Relaxed crystal structures

ScSeBr (R3m), relaxed in r2SCAN+rVV10:
{"group": "R3m", "cell": {"a": 3.841, "c": 18.974}, "sites": [["Sc", "3a", 0, 0, 0], ["Se", "3a", 0, 0, 0.2615], ["Br", "3a", 0, 0, 0.7567]]}

ScTeI (R3m), relaxed in r2SCAN+rVV10:
{"group": "R3m", "cell": {"a": 4.108, "c": 20.8}, "sites": [["Sc", "3a", 0, 0, 0], ["Te", "3a", 0, 0, 0.2586], ["I", "3a", 0, 0, 0.7566]]}

LuTeI (R3m), relaxed in r2SCAN+rVV10:
{"group": "R3m", "cell": {"a": 4.247, "c": 20.967}, "sites": [["Lu", "3a", 0, 0, 0], ["Te", "3a", 0, 0, 0.2578], ["I", "3a", 0, 0, 0.7586]]}

ScTeBr (R3m), relaxed in r2SCAN+rVV10:
{"group": "R3m", "cell": {"a": 3.988, "c": 19.926}, "sites": [["Sc", "3a", 0, 0, 0], ["Te", "3a", 0, 0, 0.2514], ["Br", "3a", 0, 0, 0.7483]]}
